Relaxed crystal structures

CaGeSe2 (Pm), relaxed in r2SCAN+rVV10:
{"group": "Pm", "cell": {"a": 4.203, "b": 4.056, "c": 5.879, "beta": 91.19}, "sites": [["Ca", "1a", 0, 0, 0], ["Ge", "1b", 0.4433, 0.5, 0.5369], ["Se", "1a", 0.0406, 0, 0.5036], ["Se", "1b", 0.4957, 0.5, 0.9758]]}

CaGeSe2 (Pnma), relaxed in r2SCAN+rVV10:
{"group": "Pnma", "cell": {"a": 14.715, "b": 4.035, "c": 7.162}, "sites": [["Ca", "4c", -0.0049, 0.25, 0.2448], ["Ge", "4c", 0.2066, 0.75, 0.3847], ["Se", "4c", 0.1213, 0.25, 0.5605], ["Se", "4c", 0.1138, 0.75, 0.0951]]}

CaGeSe2 (R-3m), relaxed in r2SCAN+rVV10:
{"group": "R-3m", "cell": {"a": 4.082, "c": 20.145}, "sites": [["Ca", "3a", 0, 0, 0], ["Ge", "3b", 0, 0, 0.5], ["Se", "6c", 0, 0, 0.2466]]}

Ag2GeSeS2 (Cmc21), relaxed in r2SCAN+rVV10:
{"group": "Cmc2_1", "cell": {"a": 11.845, "b": 7.071, "c": 6.623}, "sites": [["Ag", "8b", 0.1671, 0.1395, 0], ["Ge", "4a", 0, 0.3359, 0.4582], ["Se", "4a", 0, 0.3444, 0.8298], ["S", "8b", 0.1566, 0.1932, 0.3739]]}

Ag2GeSeS2 (Cc), relaxed in r2SCAN+rVV10:
{"group": "Cc", "cell": {"a": 11.856, "b": 7.133, "c": 6.491, "beta": 90.18}, "sites": [["Ag", "4a", 0.167, 0.1598, 0.98], ["Ag", "4a", 0.878, 0.1308, 1.0034], ["Ge", "4a", 0.0168, 0.3434, 0.4642], ["S", "4a", 0.0128, 0.3619, 0.8257], ["Se", "4a", 0.1839, 0.1961, 0.3814], ["S", "4a", 0.8616, 0.1981, 0.381]]}
